Relaxed structures: Im-3m Li(100) on P4/nmm Ta2Se(001)

5 cells of Li(100) on 5 of Ta2Se(001), with [021] along [120]; the film is strained by −3.1% and −3.1% in the plane and +6.3% along its normal. The learned potential PET-MAD placed the film on the substrate, for up to three pairs of terminations. DFT then relaxed up to 6 Å on each side of the interface, with the rest of the substrate held and the rest of the film rigid, and the same atoms of each slab alone.

The interface (Li35Se20Ta40), relaxed in r2SCAN+rVV10:
95
Lattice="3.3664 6.7328 0 -6.7328 3.3664 0 0 0 43.2" pbc="T T F"
Se -3.369 1.685 6.548
Se -0.003 1.685 6.548
Se -3.369 5.052 6.548
Se -0.003 5.052 6.548
Se -3.369 8.418 6.548
Ta -5.053 3.363 7.756
Ta -1.686 3.363 7.756
Ta 1.68 3.363 7.756
Ta -1.686 6.729 7.756
Ta 1.68 6.729 7.756
Ta -3.365 1.684 9.359
Ta 0.001 1.684 9.359
Ta -3.365 5.05 9.359
Ta 0.001 5.05 9.359
Ta -3.365 8.416 9.359
Ta -5.05 3.366 10.878
Ta -1.683 3.366 10.878
Ta 1.683 3.366 10.878
Ta -1.683 6.733 10.878
Ta 1.683 6.733 10.878
Ta -3.366 1.683 12.505
Ta 0 1.683 12.505
Ta -3.366 5.05 12.505
Ta 0 5.05 12.505
Ta -3.366 8.416 12.505
Se -5.05 3.366 13.718
Se -1.683 3.366 13.718
Se 1.683 3.366 13.718
Se -1.683 6.733 13.718
Se 1.683 6.733 13.718
Se -3.366 1.683 16.494
Se 0 1.683 16.494
Se -3.366 5.05 16.494
Se 0 5.05 16.494
Se -3.366 8.416 16.494
Ta -5.05 3.366 17.707
Ta -1.683 3.366 17.707
Ta 1.683 3.366 17.707
Ta -1.683 6.733 17.707
Ta 1.683 6.733 17.707
Ta -3.366 1.683 19.335
Ta 0 1.683 19.335
Ta -3.366 5.05 19.335
Ta 0 5.05 19.335
Ta -3.366 8.416 19.335
Ta -5.048 3.361 20.868
Ta -1.689 3.364 20.869
Ta 1.683 3.367 20.856
Ta -1.678 6.736 20.869
Ta 1.681 6.739 20.869
Ta -3.367 1.684 22.504
Ta -0.006 1.69 22.467
Ta -3.373 5.047 22.466
Ta 0.006 5.055 22.468
Ta -3.363 8.411 22.466
Se 1.683 3.367 23.733
Se -5.059 3.399 23.77
Se -1.653 3.377 23.772
Se -1.716 6.726 23.772
Se 1.692 6.702 23.774
Li -1.084 1.593 25.632
Li -3.275 3.988 25.626
Li -0.103 6.134 25.632
Li -2.305 8.52 25.627
Li 1.669 3.378 26.212
Li -3.378 1.696 27.748
Li -0.823 3.77 27.744
Li -5.45 4.249 27.742
Li 2.065 5.872 27.745
Li -2.566 6.354 27.743
Li 1.672 3.379 29.461
Li -1.001 1.421 29.577
Li -3.102 4.072 29.578
Li -0.285 6.054 29.577
Li -2.385 8.703 29.578
Li -3.377 1.697 31.314
Li -0.684 3.717 31.314
Li -5.397 4.39 31.314
Li 2.009 5.736 31.314
Li -2.704 6.41 31.314
Li -1.024 1.363 33.108
Li 1.67 3.383 33.108
Li -3.043 4.056 33.108
Li -0.35 6.076 33.108
Li -2.37 8.77 33.108
Li -3.381 1.705 34.92
Li -0.688 3.725 34.92
Li -5.401 4.398 34.92
Li 2.005 5.744 34.92
Li -2.708 6.418 34.92
Li -1.028 1.37 36.864
Li 1.665 3.39 36.864
Li -3.048 4.064 36.864
Li -0.355 6.083 36.864
Li -2.375 8.776 36.864

The strained slab of Im-3m Li(100) alone (Li35), relaxed in r2SCAN+rVV10:
35
Lattice="3.3664 6.7328 0 -6.7328 3.3664 0 0 0 25.6" pbc="T T F"
Li -1.02 1.361 7.028
Li 1.673 3.378 7.024
Li -3.04 4.052 7.027
Li -0.347 6.074 7.022
Li -2.369 8.768 7.025
Li -3.379 1.694 9.084
Li -0.682 3.718 9.085
Li -5.396 4.389 9.085
Li 2.009 5.734 9.084
Li -2.703 6.409 9.085
Li -1.02 1.357 11.023
Li 1.674 3.376 11.026
Li -3.039 4.049 11.024
Li -0.346 6.07 11.026
Li -2.366 8.764 11.025
Li -3.375 1.692 12.796
Li -0.682 3.711 12.796
Li -5.395 4.385 12.796
Li 2.011 5.731 12.796
Li -2.702 6.404 12.796
Li -1.021 1.358 14.59
Li 1.672 3.378 14.59
Li -3.041 4.051 14.59
Li -0.348 6.071 14.59
Li -2.368 8.764 14.59
Li -3.379 1.7 16.402
Li -0.686 3.72 16.402
Li -5.399 4.393 16.402
Li 2.007 5.739 16.402
Li -2.706 6.413 16.402
Li -1.026 1.365 18.346
Li 1.667 3.385 18.346
Li -3.046 4.058 18.346
Li -0.353 6.078 18.346
Li -2.373 8.771 18.346
